Relaxed structures from a DFT study of Si on Cu's site at the coherent twin boundary on (111) in Cu (Fm-3m)

They can include metastable forms and reference structures, such as a clean host or a free molecule. Learned potentials proposed many of the starting structures, and made any amorphous part.

A guest at one site (Cu191Si), relaxed in r2SCAN:
192
Lattice="7.5852 -4.3793 0 0 8.7586 0 0 0 33.0426" pbc="T T T"
Cu 5.045 -2.913 2.074
Cu 1.259 -0.727 2.055
Cu 3.79 -0.727 2.061
Cu 6.32 -0.733 2.061
Cu 0 1.454 2.055
Cu 2.54 1.466 2.074
Cu 5.06 1.461 2.061
Cu 1.265 3.646 2.061
Cu 3.795 3.652 2.061
Cu 6.326 3.652 2.055
Cu 0 5.826 2.074
Cu 2.525 5.84 2.061
Cu 6.322 -3.65 4.13
Cu 2.526 -1.458 4.124
Cu 5.057 -1.458 4.129
Cu 1.263 0.729 4.13
Cu 3.794 0.729 4.129
Cu 6.319 0.729 4.129
Cu 0 2.917 4.124
Cu 2.528 2.921 4.129
Cu 5.059 2.921 4.124
Cu 1.266 5.108 4.129
Cu 3.791 5.108 4.129
Cu 0 7.3 4.13
Cu 3.792 -2.19 6.188
Cu 6.321 -2.19 6.191
Cu 0 0 6.197
Cu 2.528 0 6.191
Cu 5.057 0 6.192
Cu 1.264 2.19 6.191
Cu 3.793 2.19 6.188
Cu 6.321 2.19 6.191
Cu 0 4.379 6.188
Cu 2.528 4.379 6.192
Cu 5.057 4.379 6.191
Cu 1.264 6.569 6.191
Cu 5.057 -2.92 8.259
Cu 1.265 -0.73 8.26
Cu 3.793 -0.731 8.258
Cu 6.321 -0.729 8.258
Cu 0 1.461 8.26
Cu 2.528 1.46 8.259
Cu 5.056 1.46 8.258
Cu 3.792 3.649 8.258
Cu 6.32 3.649 8.26
Cu 1.264 3.65 8.258
Cu 0 5.839 8.259
Cu 2.529 5.839 8.258
Cu 3.793 -2.19 10.327
Cu 6.321 -2.189 10.327
Cu 0 0 10.327
Cu 2.529 0 10.327
Cu 5.057 0 10.327
Cu 1.265 2.19 10.327
Cu 3.792 2.19 10.327
Cu 6.321 2.189 10.327
Cu 0 4.379 10.327
Cu 2.528 4.379 10.327
Cu 5.056 4.379 10.327
Cu 1.265 6.568 10.327
Cu 6.321 -3.649 12.389
Cu 2.529 -1.46 12.389
Cu 5.056 -1.46 12.39
Cu 1.264 0.73 12.389
Cu 3.793 0.73 12.39
Cu 6.321 0.729 12.39
Cu 0 2.92 12.389
Cu 2.529 2.92 12.39
Cu 5.057 2.919 12.389
Cu 1.264 5.109 12.39
Cu 3.792 5.109 12.39
Cu 0 7.299 12.389
Cu 5.057 -2.919 14.452
Cu 1.264 -0.73 14.452
Cu 3.792 -0.73 14.453
Cu 6.321 -0.73 14.453
Cu 0 1.46 14.452
Cu 2.529 1.46 14.452
Cu 5.057 1.46 14.453
Cu 1.264 3.649 14.453
Cu 3.793 3.649 14.453
Cu 6.321 3.649 14.452
Cu 0 5.839 14.452
Cu 2.528 5.839 14.453
Cu 3.793 -2.19 16.516
Cu 6.321 -2.19 16.516
Cu 0 0 16.516
Cu 2.528 0 16.516
Cu 5.057 0 16.516
Cu 1.264 2.189 16.516
Cu 3.793 2.19 16.516
Cu 6.321 2.19 16.516
Cu 0 4.379 16.516
Cu 2.528 4.379 16.516
Cu 5.057 4.379 16.516
Cu 1.264 6.569 16.516
Cu 6.321 -3.649 18.579
Cu 2.529 -1.46 18.579
Cu 5.057 -1.46 18.579
Cu 1.264 0.73 18.579
Cu 3.792 0.73 18.579
Cu 6.321 0.73 18.579
Cu 0 2.92 18.579
Cu 2.528 2.919 18.579
Cu 5.057 2.919 18.579
Cu 1.264 5.109 18.579
Cu 3.793 5.109 18.579
Cu 0 7.299 18.579
Cu 5.057 -2.919 20.642
Cu 1.264 -0.73 20.643
Cu 3.793 -0.73 20.642
Cu 6.321 -0.729 20.642
Cu 0 1.46 20.643
Cu 2.529 1.46 20.642
Cu 5.056 1.46 20.642
Cu 1.264 3.65 20.642
Cu 3.792 3.649 20.642
Cu 6.321 3.649 20.643
Cu 0 5.839 20.642
Cu 2.529 5.839 20.642
Cu 3.792 -2.19 22.704
Cu 6.321 -2.189 22.704
Cu 0 0 22.704
Cu 2.529 0 22.704
Cu 5.057 0 22.705
Cu 1.265 2.19 22.704
Cu 3.793 2.19 22.704
Cu 6.321 2.189 22.704
Cu 0 4.379 22.704
Cu 2.528 4.379 22.705
Cu 5.056 4.379 22.704
Cu 1.265 6.568 22.704
Cu 6.32 -3.649 24.771
Cu 2.528 -1.46 24.772
Cu 5.056 -1.46 24.773
Cu 1.265 0.73 24.771
Cu 3.793 0.731 24.773
Cu 6.321 0.729 24.773
Cu 0 2.92 24.772
Cu 2.529 2.92 24.773
Cu 5.057 2.92 24.772
Cu 1.264 5.108 24.773
Cu 3.792 5.11 24.773
Cu 0 7.298 24.771
Cu 3.793 -2.19 26.843
Cu 6.321 -2.19 26.84
Cu 0 0 26.835
Cu 2.528 0 26.84
Cu 5.057 0 26.84
Cu 1.264 2.189 26.84
Cu 3.792 2.19 26.843
Cu 6.321 2.19 26.84
Cu 0 4.379 26.843
Cu 2.528 4.379 26.84
Cu 5.057 4.38 26.84
Cu 1.264 6.569 26.84
Cu 5.059 -2.921 28.908
Cu 1.263 -0.729 28.902
Cu 3.794 -0.729 28.902
Cu 6.319 -0.729 28.902
Cu 0 1.459 28.902
Cu 2.526 1.458 28.908
Cu 5.057 1.458 28.902
Cu 6.322 3.65 28.902
Cu 1.266 3.65 28.902
Cu 3.791 3.65 28.902
Cu 0 5.842 28.908
Cu 2.528 5.837 28.902
Cu 6.326 -3.652 30.976
Cu 2.54 -1.466 30.957
Cu 5.06 -1.461 30.97
Cu 1.259 0.727 30.976
Cu 3.79 0.727 30.97
Cu 6.32 0.733 30.97
Cu 0 2.933 30.957
Cu 2.525 2.919 30.97
Cu 5.045 2.913 30.957
Cu 1.265 5.112 30.97
Cu 3.795 5.107 30.97
Cu 0 7.305 30.976
Cu 3.793 -2.19 33.037
Cu 6.326 -2.198 33.037
Si 0 0 33.037
Cu 2.519 0 33.037
Cu 5.057 0 33.037
Cu 1.259 2.181 33.037
Cu 3.793 2.19 33.037
Cu 6.326 2.198 33.037
Cu 0 4.379 33.037
Cu 2.528 4.379 33.037
Cu 5.067 4.379 33.037
Cu 1.259 6.577 33.037
